Relaxed structures from a DFT study of the reaction O-GaMe2* + NH3 → O-GaMe(NH2)* + CH4 (co-reactant's ligand exchange; following O-H* + GaMe3 → O-GaMe2* + CH4; the grafted Ga is bonded to one O and one OH of the surface) on α-cristobalite SiO2(101) with 4.9 single silanols per nm²

They can include metastable forms and reference structures, such as a clean host or a free molecule. Learned potentials proposed many of the starting structures, and made any amorphous part.

A slab (C2GaH24NO64Si32), relaxed in r2SCAN+rVV10 with the first 40 atoms held:
124
Lattice="12.8567 0 0 -2.0524 12.6918 0 0 0 25" pbc="T T F"
H 7.08 2.814 6
H 3.353 5.987 6
H -0.375 9.16 6
H 8.755 12.333 6
H 1.73 0.184 6.474
H 10.859 3.357 6.474
H 7.132 6.53 6.474
H 3.405 9.703 6.474
O 5.86 1.102 7.332
O 2.133 4.275 7.332
O 11.262 7.448 7.332
O 7.535 10.621 7.332
Si 6.589 2.542 7.355
Si 2.862 5.715 7.355
Si -0.866 8.888 7.355
Si 8.264 12.061 7.355
Si 2.254 0.294 7.843
O 9.266 0.518 7.774
Si 11.383 3.467 7.843
O 5.539 3.691 7.774
Si 7.656 6.64 7.843
O 1.812 6.864 7.774
Si 3.929 9.813 7.843
O 10.942 10.037 7.774
O 0 2.816 7.898
O 9.129 5.989 7.898
O 5.402 9.162 7.898
O 1.675 12.335 7.898
Si 5.232 0.017 8.345
O 2.383 1.84 8.29
Si 1.505 3.19 8.345
O 11.512 5.013 8.29
Si 10.634 6.363 8.345
O 7.785 8.186 8.29
Si 6.907 9.536 8.345
O 4.058 11.358 8.29
O 7.806 2.577 8.414
O 4.078 5.75 8.414
O 0.351 8.923 8.414
O 9.48 12.096 8.414
Si 9.109 1.723 8.845
Si 10.775 11.237 8.85
O 10.408 2.679 8.864
Si 5.376 4.889 8.855
O 6.678 5.847 8.865
Si 1.649 8.068 8.857
O 2.958 9.015 8.864
O -0.775 12.188 8.866
O 5.289 0.633 9.833
O 1.54 3.831 9.824
O 10.666 7.008 9.822
O 6.901 10.156 9.839
O 8.945 1.149 10.346
O 5.185 4.297 10.347
O 10.516 10.666 10.336
O 1.444 7.534 10.37
O 0.127 2.121 11.222
O 9.177 5.349 11.202
O 1.801 11.609 11.207
Si 4.608 0.344 11.265
Si 0.891 3.549 11.268
Si 9.988 6.75 11.255
O 5.496 8.505 11.328
Si 6.274 9.926 11.306
O 3.577 1.551 11.572
O -0.146 4.737 11.619
O 8.979 7.958 11.605
O 5.271 11.139 11.675
Si 11.069 10.831 11.848
Si 9.443 1.389 11.865
Si 5.655 4.48 11.887
Si 1.905 7.712 11.913
O -0.322 10.183 11.949
O 10.901 0.761 12.137
O 7.144 3.898 12.122
O 3.379 7.091 12.129
O 9.557 2.956 12.232
Si 8.683 4.309 12.348
O 5.742 6.045 12.27
O -1.651 12.388 12.261
O 5.751 0.379 12.418
Si 12.461 1.093 12.368
O 2.053 3.553 12.392
O 11.142 6.726 12.388
Si 4.927 7.43 12.405
O 2.006 9.248 12.404
O 7.459 9.958 12.408
Si 1.173 10.658 12.38
Si 3.359 2.654 12.738
O 8.379 0.636 12.819
O 4.631 3.654 12.831
Si -0.392 5.868 12.751
O 0.872 6.872 12.841
Si 8.768 9.074 12.759
O 10.049 10.056 12.843
Si 5.073 12.312 12.775
O -0.154 1.78 13.829
O 8.904 5.003 13.81
O 1.255 11.453 13.756
O 5.078 8.03 13.913
H 0.761 1.749 14.147
O 3.02 1.88 14.129
H 9.81 4.964 14.149
H 3.258 0.938 14.158
O -0.74 5.149 14.173
H 5.982 8.167 14.224
O 8.425 8.352 14.178
H -0.395 4.259 14.305
H 8.748 7.453 14.301
O 4.936 11.695 14.285
H -0.024 8.552 14.673
H 2.992 9.044 14.789
H 5.747 11.738 14.797
H 3.624 10.492 15.144
H -1.254 9.646 15.303
C -0.247 9.261 15.474
N 2.933 9.807 15.459
Ga 1.06 10.719 15.492
H -0.256 8.712 16.417
H 3.243 9.437 16.35
H 4.219 0.087 16.52
H 2.469 0.196 16.687
C 1.266 12.204 16.749
H 1.333 11.864 17.784

A slab (C2GaH24NO64Si32), relaxed in r2SCAN+rVV10 with the first 40 atoms held:
124
Lattice="12.8567 0 0 -2.0524 12.6918 0 0 0 25" pbc="T T F"
H 7.08 2.814 6
H 3.353 5.987 6
H -0.375 9.16 6
H 8.755 12.333 6
H 1.73 0.184 6.474
H 10.859 3.357 6.474
H 7.132 6.53 6.474
H 3.405 9.703 6.474
O 5.86 1.102 7.332
O 2.133 4.275 7.332
O 11.262 7.448 7.332
O 7.535 10.621 7.332
Si 6.589 2.542 7.355
Si 2.862 5.715 7.355
Si -0.866 8.888 7.355
Si 8.264 12.061 7.355
Si 2.254 0.294 7.843
O 9.266 0.518 7.774
Si 11.383 3.467 7.843
O 5.539 3.691 7.774
Si 7.656 6.64 7.843
O 1.812 6.864 7.774
Si 3.929 9.813 7.843
O 10.942 10.037 7.774
O 0 2.816 7.898
O 9.129 5.989 7.898
O 5.402 9.162 7.898
O 1.675 12.335 7.898
Si 5.232 0.017 8.345
O 2.383 1.84 8.29
Si 1.505 3.19 8.345
O 11.512 5.013 8.29
Si 10.634 6.363 8.345
O 7.785 8.186 8.29
Si 6.907 9.536 8.345
O 4.058 11.358 8.29
O 7.806 2.577 8.414
O 4.078 5.75 8.414
O 0.351 8.923 8.414
O 9.48 12.096 8.414
Si 10.775 11.239 8.845
Si 9.106 1.721 8.854
O 10.408 2.677 8.863
Si 5.376 4.89 8.857
O 6.68 5.845 8.864
Si 1.648 8.067 8.853
O 2.957 9.014 8.866
O -0.775 12.189 8.867
O 5.296 0.655 9.82
O 1.541 3.824 9.828
O 10.68 7.004 9.823
O 6.915 10.147 9.842
O 10.526 10.662 10.333
O 8.935 1.162 10.359
O 5.174 4.322 10.357
O 1.425 7.521 10.36
O 0.121 2.133 11.245
O 9.224 5.319 11.205
O 1.82 11.633 11.196
Si 4.635 0.367 11.258
Si 0.907 3.548 11.28
Si 10.007 6.733 11.255
Si 6.303 9.918 11.319
O 5.532 8.493 11.35
O 3.591 1.562 11.57
O -0.11 4.755 11.638
O 8.99 7.934 11.601
O 5.299 11.125 11.682
Si 11.091 10.84 11.833
Si 9.424 1.366 11.891
Si 5.656 4.496 11.896
Si 1.93 7.716 11.885
O -0.296 10.198 11.956
O 10.897 0.75 12.122
O 7.147 3.909 12.091
O 3.389 7.063 12.062
O 9.541 2.932 12.282
O 5.746 6.052 12.317
O 2.038 9.256 12.349
O -1.648 12.392 12.259
O 5.78 0.395 12.395
Si 12.448 1.092 12.376
O 2.068 3.552 12.403
Si 8.684 4.297 12.35
O 11.165 6.739 12.389
Si 4.917 7.436 12.419
O 7.506 9.934 12.409
Si 1.216 10.666 12.357
Si 3.377 2.655 12.745
O 8.383 0.596 12.846
O 4.644 3.659 12.841
Si -0.366 5.889 12.755
Si 8.81 9.05 12.762
O 10.11 10.026 12.847
Si 5.071 12.277 12.81
O 0.877 6.931 12.855
O -0.179 1.757 13.846
O 8.87 5.033 13.799
O 1.293 11.414 13.759
O 4.955 8.052 13.918
H 3.27 0.922 14.131
O 3.051 1.868 14.132
H 0.718 1.683 14.202
H 9.747 4.949 14.196
O -0.693 5.218 14.203
H 8.622 7.355 14.198
O 8.603 8.321 14.199
H 0.152 8.42 14.321
H 5.785 8.385 14.271
O 4.929 11.654 14.294
H -0.309 4.355 14.389
H -1.195 9.35 14.361
H 4.114 11.188 14.507
N -0.363 9.091 14.89
H 2.92 9.286 15.482
Ga 0.822 10.747 15.468
H -1.313 12.136 15.525
H -0.681 8.592 15.715
C 2.418 9.91 16.228
C -0.482 11.993 16.221
H 2.03 0.276 16.399
H 3.126 10.667 16.574
H 2.188 9.278 17.088
H -0.894 11.647 17.17

A slab (C2GaH24NO64Si32), relaxed in r2SCAN+rVV10 with the first 40 atoms held:
124
Lattice="12.8567 0 0 -2.0524 12.6918 0 0 0 25" pbc="T T F"
H 7.08 2.814 6
H 3.353 5.987 6
H -0.375 9.16 6
H 8.755 12.333 6
H 1.73 0.184 6.474
H 10.859 3.357 6.474
H 7.132 6.53 6.474
H 3.405 9.703 6.474
O 5.86 1.102 7.332
O 2.133 4.275 7.332
O 11.262 7.448 7.332
O 7.535 10.621 7.332
Si 6.589 2.542 7.355
Si 2.862 5.715 7.355
Si -0.866 8.888 7.355
Si 8.264 12.061 7.355
Si 2.254 0.294 7.843
O 9.266 0.518 7.774
Si 11.383 3.467 7.843
O 5.539 3.691 7.774
Si 7.656 6.64 7.843
O 1.812 6.864 7.774
Si 3.929 9.813 7.843
O 10.942 10.037 7.774
O 0 2.816 7.898
O 9.129 5.989 7.898
O 5.402 9.162 7.898
O 1.675 12.335 7.898
Si 5.232 0.017 8.345
O 2.383 1.84 8.29
Si 1.505 3.19 8.345
O 11.512 5.013 8.29
Si 10.634 6.363 8.345
O 7.785 8.186 8.29
Si 6.907 9.536 8.345
O 4.058 11.358 8.29
O 7.806 2.577 8.414
O 4.078 5.75 8.414
O 0.351 8.923 8.414
O 9.48 12.096 8.414
Si 9.109 1.722 8.845
Si 10.775 11.237 8.849
O 10.408 2.679 8.863
Si 5.377 4.889 8.855
O 6.678 5.848 8.864
Si 1.649 8.069 8.857
O 2.958 9.015 8.864
O -0.775 12.189 8.865
O 5.29 0.637 9.831
O 1.541 3.832 9.823
O 10.663 7.007 9.823
O 6.898 10.158 9.838
O 8.946 1.141 10.343
O 5.189 4.296 10.348
O 10.52 10.664 10.335
O 1.444 7.534 10.37
O 0.119 2.131 11.222
O 9.172 5.359 11.215
O 1.804 11.614 11.205
Si 4.61 0.349 11.264
Si 0.89 3.555 11.268
Si 9.988 6.757 11.259
O 5.504 8.506 11.333
Si 6.274 9.93 11.307
O 3.577 1.555 11.569
O -0.141 4.748 11.617
O 8.986 7.97 11.611
O 5.266 11.138 11.679
Si 11.077 10.836 11.845
Si 9.446 1.387 11.86
Si 5.658 4.479 11.889
Si 1.909 7.715 11.911
O -0.316 10.187 11.949
O 10.903 0.758 12.137
O 7.145 3.897 12.128
O 3.382 7.091 12.123
O 9.562 2.956 12.215
O -1.641 12.396 12.247
O 5.744 6.045 12.272
O 5.755 0.387 12.414
Si 12.462 1.095 12.365
O 2.052 3.555 12.392
Si 8.686 4.306 12.352
O 11.145 6.734 12.391
Si 4.929 7.429 12.406
O 2.014 9.253 12.396
O 7.464 9.971 12.403
Si 1.179 10.662 12.379
Si 3.358 2.655 12.737
O 8.381 0.64 12.818
O 4.63 3.655 12.831
Si -0.389 5.877 12.751
O 0.876 6.88 12.843
Si 8.772 9.091 12.76
O 10.056 10.069 12.844
Si 5.074 12.315 12.774
O -0.15 1.774 13.829
O 8.914 4.978 13.821
O 1.265 11.455 13.755
O 5.074 8.027 13.915
H 0.765 1.741 14.146
O 3.02 1.879 14.127
H 9.824 4.948 14.148
H 3.259 0.937 14.154
O -0.739 5.157 14.172
H 5.976 8.172 14.228
O 8.42 8.383 14.183
H -0.379 4.274 14.313
O 4.942 11.697 14.285
H 8.797 7.513 14.352
H -0.049 8.575 14.666
H 3.009 9.011 14.826
H 5.719 11.836 14.832
H 3.639 10.477 15.12
H -1.245 9.676 15.348
C -0.239 9.274 15.483
N 2.949 9.803 15.462
Ga 1.08 10.721 15.49
H -0.229 8.71 16.419
H 3.264 9.474 16.368
H 4.223 0.119 16.483
H 2.482 0.163 16.749
C 1.304 12.201 16.752
H 1.442 11.85 17.777

A slab (C2GaH24NO64Si32), relaxed in r2SCAN+rVV10 with the first 40 atoms held:
124
Lattice="12.8567 0 0 -2.0524 12.6918 0 0 0 25" pbc="T T F"
H 7.08 2.814 6
H 3.353 5.987 6
H -0.375 9.16 6
H 8.755 12.333 6
H 1.73 0.184 6.474
H 10.859 3.357 6.474
H 7.132 6.53 6.474
H 3.405 9.703 6.474
O 5.86 1.102 7.332
O 2.133 4.275 7.332
O 11.262 7.448 7.332
O 7.535 10.621 7.332
Si 6.589 2.542 7.355
Si 2.862 5.715 7.355
Si -0.866 8.888 7.355
Si 8.264 12.061 7.355
Si 2.254 0.294 7.843
O 9.266 0.518 7.774
Si 11.383 3.467 7.843
O 5.539 3.691 7.774
Si 7.656 6.64 7.843
O 1.812 6.864 7.774
Si 3.929 9.813 7.843
O 10.942 10.037 7.774
O 0 2.816 7.898
O 9.129 5.989 7.898
O 5.402 9.162 7.898
O 1.675 12.335 7.898
Si 5.232 0.017 8.345
O 2.383 1.84 8.29
Si 1.505 3.19 8.345
O 11.512 5.013 8.29
Si 10.634 6.363 8.345
O 7.785 8.186 8.29
Si 6.907 9.536 8.345
O 4.058 11.358 8.29
O 7.806 2.577 8.414
O 4.078 5.75 8.414
O 0.351 8.923 8.414
O 9.48 12.096 8.414
Si 10.772 11.235 8.839
Si 9.109 1.719 8.855
O 10.408 2.679 8.862
Si 5.377 4.892 8.857
O 6.681 5.846 8.864
Si 1.65 8.07 8.858
O 2.958 9.016 8.862
O -0.779 12.188 8.869
O 5.281 0.633 9.832
O 1.517 3.824 9.831
O 10.668 7.01 9.82
O 6.924 10.175 9.826
O 10.495 10.615 10.304
O 8.966 1.149 10.36
O 5.185 4.33 10.362
O 1.451 7.548 10.375
O 9.199 5.341 11.213
O 1.762 11.658 11.24
Si 4.614 0.369 11.276
O 0.094 2.163 11.285
Si 0.875 3.583 11.286
Si 9.991 6.752 11.254
O 5.517 8.509 11.281
Si 6.279 9.939 11.282
O 3.602 1.6 11.571
O -0.14 4.784 11.647
O 8.971 7.956 11.595
O 5.264 11.142 11.629
Si 11.062 10.803 11.798
Si 9.419 1.375 11.901
Si 5.657 4.524 11.903
Si 1.926 7.757 11.913
O -0.334 10.159 11.928
O 7.14 3.932 12.133
O 3.397 7.131 12.117
O 10.886 0.762 12.205
O -1.67 12.369 12.169
O 9.533 2.946 12.262
O 5.748 6.085 12.305
O 5.758 0.384 12.419
Si 12.455 1.072 12.376
O 2.047 3.581 12.402
Si 8.685 4.313 12.364
O 11.143 6.766 12.388
Si 4.94 7.48 12.4
O 2.022 9.299 12.378
O 7.465 9.966 12.386
Si 1.146 10.675 12.39
Si 3.366 2.696 12.734
Si 8.758 9.073 12.745
O 8.347 0.619 12.833
O 4.626 3.704 12.847
Si -0.379 5.937 12.763
O 0.893 6.921 12.841
O 10.054 10.055 12.839
Si 5.062 12.266 12.789
O 8.911 5.027 13.816
O 1.131 11.458 13.776
O -0.056 1.6 13.887
O 5.095 8.156 13.873
H 0.882 1.812 14.034
O 2.997 1.916 14.121
H 3.298 0.995 14.178
H 9.806 4.961 14.174
O -0.751 5.28 14.207
H 5.992 8.248 14.219
O 8.453 8.362 14.177
H 8.705 7.435 14.266
H 4.557 10.721 14.313
O 4.982 11.581 14.251
H -0.139 4.655 14.602
H 10.824 10.846 14.726
H -0.319 8.608 14.76
H -1.65 12.426 14.914
N -1.505 11.496 15.308
H 1.298 8.463 15.438
Ga 0.523 10.911 15.478
C 0.336 8.964 15.559
H 10.916 11.493 16.224
H -0.089 8.642 16.513
H 2.96 0.506 16.58
H 2.344 12.188 16.714
C 1.253 12.179 16.773
H 0.98 11.921 17.798

A slab (CGaH20NO64Si32), relaxed in r2SCAN+rVV10 with the first 40 atoms held:
119
Lattice="12.8567 0 0 -2.0524 12.6918 0 0 0 25" pbc="T T F"
H 7.08 2.814 6
H 3.353 5.987 6
H -0.375 9.16 6
H 8.755 12.333 6
H 1.73 0.184 6.474
H 10.859 3.357 6.474
H 7.132 6.53 6.474
H 3.405 9.703 6.474
O 5.86 1.102 7.332
O 2.133 4.275 7.332
O 11.262 7.448 7.332
O 7.535 10.621 7.332
Si 6.589 2.542 7.355
Si 2.862 5.715 7.355
Si -0.866 8.888 7.355
Si 8.264 12.061 7.355
Si 2.254 0.294 7.843
O 9.266 0.518 7.774
Si 11.383 3.467 7.843
O 5.539 3.691 7.774
Si 7.656 6.64 7.843
O 1.812 6.864 7.774
Si 3.929 9.813 7.843
O 10.942 10.037 7.774
O 0 2.816 7.898
O 9.129 5.989 7.898
O 5.402 9.162 7.898
O 1.675 12.335 7.898
Si 5.232 0.017 8.345
O 2.383 1.84 8.29
Si 1.505 3.19 8.345
O 11.512 5.013 8.29
Si 10.634 6.363 8.345
O 7.785 8.186 8.29
Si 6.907 9.536 8.345
O 4.058 11.358 8.29
O 7.806 2.577 8.414
O 4.078 5.75 8.414
O 0.351 8.923 8.414
O 9.48 12.096 8.414
Si 9.107 1.719 8.855
O 10.406 2.676 8.866
Si 5.377 4.894 8.858
O 6.681 5.848 8.863
Si 1.65 8.065 8.852
O 2.954 9.019 8.863
Si 10.78 11.237 8.854
O -0.777 12.195 8.863
O 5.223 0.664 9.826
O 1.513 3.842 9.815
O 10.645 7.001 9.826
O 6.952 10.182 9.819
O 1.454 7.483 10.346
O 10.588 10.653 10.347
O 8.931 1.147 10.362
O 5.192 4.349 10.369
O 0.045 2.196 11.245
O 5.461 8.515 11.202
Si 6.257 9.922 11.239
Si 4.528 0.447 11.269
Si 0.832 3.614 11.254
O 9.179 5.352 11.253
Si 9.967 6.769 11.265
O 1.697 11.725 11.252
O 5.225 11.133 11.539
O 3.559 1.68 11.63
O -0.19 4.829 11.568
O 8.947 7.981 11.589
Si 9.392 1.363 11.902
Si 5.635 4.561 11.915
Si 1.91 7.728 11.881
Si 11.065 10.874 11.883
O 3.385 7.119 12.144
O -0.331 10.258 12.145
O 10.861 0.782 12.197
O 7.107 3.957 12.184
O 2.04 9.291 12.23
O -1.687 12.446 12.229
O 9.461 2.925 12.288
O 5.758 6.129 12.304
O 5.735 0.449 12.372
Si 12.425 1.144 12.392
O 1.988 3.662 12.375
Si 8.659 4.322 12.399
O 11.119 6.797 12.401
Si 4.926 7.508 12.364
O 7.389 9.958 12.393
Si 1.214 10.679 12.418
Si -0.407 5.936 12.732
Si 8.725 9.103 12.739
Si 4.997 12.267 12.655
O 8.326 0.541 12.828
Si 3.293 2.793 12.796
O 0.858 6.939 12.828
O 9.988 10.105 12.826
O 4.583 3.784 12.859
O 5.155 8.276 13.797
O 1.495 11.326 13.837
O -0.147 1.806 13.851
O 8.913 5.005 13.858
H 0.78 1.788 14.145
O -0.749 5.197 14.145
H 4.923 10.527 14.107
O 4.63 11.454 14.071
O 2.911 2.133 14.205
H 9.829 4.975 14.171
H 6.05 8.197 14.157
O 8.371 8.379 14.156
H -0.329 4.346 14.315
H 8.746 7.505 14.313
H 3.61 1.581 14.716
H 5.624 1.238 14.969
Ga 2.754 11.617 15.119
N 4.836 0.786 15.423
H 3.077 9.234 15.875
H 4.922 1.018 16.407
C 2.99 10.185 16.403
H 3.882 10.333 17.011
H 2.127 10.124 17.066

A slab (CGaH20NO64Si32), relaxed in r2SCAN+rVV10 with the first 40 atoms held:
119
Lattice="12.8567 0 0 -2.0524 12.6918 0 0 0 25" pbc="T T F"
H 7.08 2.814 6
H 3.353 5.987 6
H -0.375 9.16 6
H 8.755 12.333 6
H 1.73 0.184 6.474
H 10.859 3.357 6.474
H 7.132 6.53 6.474
H 3.405 9.703 6.474
O 5.86 1.102 7.332
O 2.133 4.275 7.332
O 11.262 7.448 7.332
O 7.535 10.621 7.332
Si 6.589 2.542 7.355
Si 2.862 5.715 7.355
Si -0.866 8.888 7.355
Si 8.264 12.061 7.355
Si 2.254 0.294 7.843
O 9.266 0.518 7.774
Si 11.383 3.467 7.843
O 5.539 3.691 7.774
Si 7.656 6.64 7.843
O 1.812 6.864 7.774
Si 3.929 9.813 7.843
O 10.942 10.037 7.774
O 0 2.816 7.898
O 9.129 5.989 7.898
O 5.402 9.162 7.898
O 1.675 12.335 7.898
Si 5.232 0.017 8.345
O 2.383 1.84 8.29
Si 1.505 3.19 8.345
O 11.512 5.013 8.29
Si 10.634 6.363 8.345
O 7.785 8.186 8.29
Si 6.907 9.536 8.345
O 4.058 11.358 8.29
O 7.806 2.577 8.414
O 4.078 5.75 8.414
O 0.351 8.923 8.414
O 9.48 12.096 8.414
Si 1.645 8.065 8.849
Si 9.105 1.718 8.855
O 10.407 2.673 8.865
Si 5.376 4.895 8.863
O 6.684 5.843 8.863
O 2.954 9.014 8.866
Si 10.781 11.239 8.851
O -0.775 12.197 8.862
O 5.271 0.65 9.829
O 1.535 3.83 9.824
O 10.63 6.99 9.832
O 6.974 10.156 9.828
O 1.394 7.496 10.338
O 10.6 10.669 10.349
O 8.911 1.142 10.356
O 5.169 4.38 10.383
O 0.043 2.178 11.215
O 5.525 8.442 11.206
O 1.745 11.657 11.201
Si 4.582 0.375 11.256
Si 0.854 3.581 11.258
O 9.208 5.332 11.295
Si 9.982 6.758 11.29
Si 6.299 9.861 11.254
O 5.253 11.072 11.535
O 3.584 1.592 11.6
O -0.148 4.797 11.598
O 8.973 7.968 11.643
Si 9.377 1.339 11.896
Si 5.621 4.564 11.933
Si 1.903 7.69 11.859
Si 11.082 10.893 11.88
O 3.373 7.053 12.015
O 10.856 0.754 12.149
O 7.095 3.947 12.147
O -0.313 10.269 12.133
O -1.656 12.465 12.242
O 9.44 2.895 12.302
O 2.042 9.245 12.27
O 5.749 0.358 12.394
Si 12.406 1.138 12.363
O 2.005 3.561 12.394
Si 8.642 4.298 12.415
O 5.711 6.109 12.407
O 11.163 6.778 12.394
Si 4.883 7.504 12.378
O 7.417 9.906 12.419
Si 1.238 10.651 12.387
Si 3.332 2.706 12.749
Si 5.028 12.191 12.667
O 8.339 0.49 12.824
Si -0.384 5.907 12.755
Si 8.783 9.103 12.794
O 10.013 10.146 12.828
O 4.582 3.722 12.852
O 0.886 6.91 12.851
O 5.001 8.352 13.747
O -0.218 1.836 13.821
O 1.548 11.358 13.792
O 8.812 4.95 13.892
H 5.095 10.423 14.033
O 4.712 11.324 14.064
H 3.269 1.017 14.21
H 0.691 1.802 14.152
O 3.001 1.943 14.153
H 9.712 5.096 14.209
O -0.706 5.172 14.17
H -0.432 4.252 14.263
O 8.695 8.457 14.271
H 8.127 7.691 14.393
H 4.198 8.564 14.353
H 2.194 8.738 15.062
Ga 2.84 11.089 15.074
N 3.053 9.223 15.303
H 5.329 0.759 15.83
H 3.266 8.962 16.26
C 2.956 12.543 16.343
H 4.036 0.043 16.798
H 3.673 12.329 17.135

A slab (CGaH20NO64Si32), relaxed in r2SCAN+rVV10 with the first 40 atoms held:
119
Lattice="12.8567 0 0 -2.0524 12.6918 0 0 0 25" pbc="T T F"
H 7.08 2.814 6
H 3.353 5.987 6
H -0.375 9.16 6
H 8.755 12.333 6
H 1.73 0.184 6.474
H 10.859 3.357 6.474
H 7.132 6.53 6.474
H 3.405 9.703 6.474
O 5.86 1.102 7.332
O 2.133 4.275 7.332
O 11.262 7.448 7.332
O 7.535 10.621 7.332
Si 6.589 2.542 7.355
Si 2.862 5.715 7.355
Si -0.866 8.888 7.355
Si 8.264 12.061 7.355
Si 2.254 0.294 7.843
O 9.266 0.518 7.774
Si 11.383 3.467 7.843
O 5.539 3.691 7.774
Si 7.656 6.64 7.843
O 1.812 6.864 7.774
Si 3.929 9.813 7.843
O 10.942 10.037 7.774
O 0 2.816 7.898
O 9.129 5.989 7.898
O 5.402 9.162 7.898
O 1.675 12.335 7.898
Si 5.232 0.017 8.345
O 2.383 1.84 8.29
Si 1.505 3.19 8.345
O 11.512 5.013 8.29
Si 10.634 6.363 8.345
O 7.785 8.186 8.29
Si 6.907 9.536 8.345
O 4.058 11.358 8.29
O 7.806 2.577 8.414
O 4.078 5.75 8.414
O 0.351 8.923 8.414
O 9.48 12.096 8.414
Si 9.107 1.719 8.855
O 10.406 2.677 8.865
Si 5.377 4.893 8.857
O 6.68 5.848 8.863
Si 1.65 8.065 8.852
O 2.954 9.019 8.862
Si 10.78 11.236 8.854
O -0.777 12.195 8.863
O 5.226 0.665 9.825
O 1.511 3.841 9.817
O 10.645 7.002 9.826
O 6.948 10.184 9.818
O 1.46 7.482 10.345
O 10.585 10.647 10.344
O 8.934 1.144 10.361
O 5.193 4.345 10.367
O 5.458 8.523 11.208
Si 6.255 9.93 11.241
O 1.693 11.732 11.249
Si 4.527 0.453 11.267
O 0.039 2.205 11.255
Si 0.833 3.619 11.259
O 9.174 5.36 11.255
Si 9.966 6.775 11.265
O 5.226 11.142 11.545
O 3.559 1.688 11.622
O -0.183 4.839 11.573
O 8.949 7.989 11.588
Si 9.395 1.366 11.901
Si 5.638 4.56 11.911
Si 1.916 7.734 11.88
Si 11.066 10.873 11.877
O -0.331 10.255 12.136
O 10.862 0.78 12.202
O 7.109 3.954 12.181
O 3.387 7.122 12.151
O 2.047 9.299 12.22
O -1.682 12.447 12.211
O 9.468 2.931 12.277
O 5.762 6.13 12.292
O 5.73 0.456 12.373
Si 12.427 1.141 12.394
O 1.989 3.663 12.38
Si 8.66 4.323 12.396
O 11.117 6.801 12.401
Si 4.93 7.508 12.367
O 7.39 9.965 12.393
Si 1.213 10.681 12.411
Si -0.404 5.948 12.735
Si 8.726 9.111 12.738
Si 4.996 12.28 12.656
O 8.325 0.553 12.828
Si 3.296 2.795 12.795
O 0.858 6.954 12.828
O 9.989 10.111 12.826
O 4.584 3.789 12.857
O 5.167 8.262 13.805
O 1.487 11.325 13.832
O -0.14 1.783 13.86
O 8.912 4.999 13.86
H 0.789 1.769 14.146
H 4.946 10.559 14.133
O 4.629 11.477 14.079
O 2.923 2.125 14.202
H 9.826 4.966 14.175
O -0.746 5.219 14.152
H 6.068 8.188 14.154
O 8.369 8.387 14.154
H 8.763 7.525 14.325
H -0.286 4.398 14.355
H 3.619 1.566 14.711
H 5.637 1.213 15.091
Ga 2.745 11.595 15.119
N 4.807 0.76 15.461
H 3.232 9.219 15.798
C 2.998 10.127 16.357
H 4.81 0.967 16.454
H 2.082 9.946 16.92
H 3.806 10.323 17.062

A slab (CGaH20NO64Si32), relaxed in r2SCAN+rVV10 with the first 40 atoms held:
119
Lattice="12.8567 0 0 -2.0524 12.6918 0 0 0 25" pbc="T T F"
H 7.08 2.814 6
H 3.353 5.987 6
H -0.375 9.16 6
H 8.755 12.333 6
H 1.73 0.184 6.474
H 10.859 3.357 6.474
H 7.132 6.53 6.474
H 3.405 9.703 6.474
O 5.86 1.102 7.332
O 2.133 4.275 7.332
O 11.262 7.448 7.332
O 7.535 10.621 7.332
Si 6.589 2.542 7.355
Si 2.862 5.715 7.355
Si -0.866 8.888 7.355
Si 8.264 12.061 7.355
Si 2.254 0.294 7.843
O 9.266 0.518 7.774
Si 11.383 3.467 7.843
O 5.539 3.691 7.774
Si 7.656 6.64 7.843
O 1.812 6.864 7.774
Si 3.929 9.813 7.843
O 10.942 10.037 7.774
O 0 2.816 7.898
O 9.129 5.989 7.898
O 5.402 9.162 7.898
O 1.675 12.335 7.898
Si 5.232 0.017 8.345
O 2.383 1.84 8.29
Si 1.505 3.19 8.345
O 11.512 5.013 8.29
Si 10.634 6.363 8.345
O 7.785 8.186 8.29
Si 6.907 9.536 8.345
O 4.058 11.358 8.29
O 7.806 2.577 8.414
O 4.078 5.75 8.414
O 0.351 8.923 8.414
O 9.48 12.096 8.414
Si 1.645 8.065 8.849
Si 9.104 1.718 8.854
O 10.407 2.673 8.866
Si 5.376 4.895 8.862
O 6.684 5.842 8.863
O 2.954 9.014 8.866
Si 10.781 11.239 8.851
O -0.775 12.197 8.862
O 5.274 0.649 9.828
O 1.536 3.827 9.825
O 10.627 6.989 9.834
O 6.975 10.158 9.827
O 1.396 7.498 10.34
O 8.908 1.14 10.354
O 5.168 4.378 10.382
O 10.601 10.672 10.35
O 0.039 2.179 11.216
O 5.526 8.442 11.204
O 1.744 11.658 11.2
Si 4.582 0.376 11.255
Si 0.854 3.579 11.26
O 9.208 5.334 11.303
Si 9.983 6.759 11.294
Si 6.297 9.863 11.252
O 5.251 11.073 11.533
O 3.584 1.594 11.594
O -0.144 4.799 11.6
O 8.975 7.971 11.648
Si 9.374 1.336 11.894
Si 5.622 4.561 11.931
Si 1.906 7.693 11.861
Si 11.082 10.895 11.881
O 3.376 7.057 12.02
O 10.853 0.747 12.141
O 7.095 3.941 12.142
O -0.312 10.272 12.135
O -1.656 12.467 12.245
O 9.441 2.892 12.299
O 2.044 9.248 12.272
O 5.746 0.357 12.395
Si 12.4 1.138 12.362
O 2.003 3.554 12.399
Si 8.64 4.294 12.418
O 5.714 6.106 12.401
O 11.167 6.779 12.395
Si 4.889 7.502 12.376
O 7.415 9.91 12.417
Si 1.239 10.654 12.387
Si 3.334 2.703 12.75
Si 5.026 12.19 12.667
O 8.337 0.489 12.823
Si -0.38 5.909 12.757
Si 8.781 9.108 12.796
O 10.016 10.146 12.829
O 4.581 3.723 12.851
O 0.888 6.913 12.853
O 5.016 8.346 13.749
O -0.234 1.836 13.821
O 1.55 11.362 13.792
O 8.802 4.935 13.899
H 5.098 10.42 14.032
O 4.71 11.319 14.061
H 3.273 1.003 14.196
H 0.668 1.792 14.165
O 3.014 1.934 14.152
H 9.697 5.106 14.215
O -0.697 5.174 14.173
H -0.44 4.249 14.258
O 8.689 8.471 14.276
H 8.044 7.775 14.425
H 4.209 8.555 14.353
H 2.197 8.715 15.013
Ga 2.837 11.069 15.074
N 3.047 9.201 15.284
H 5.245 0.741 15.88
H 3.234 8.929 16.244
C 2.97 12.489 16.38
H 2.032 12.604 16.924
H 3.766 12.288 17.097
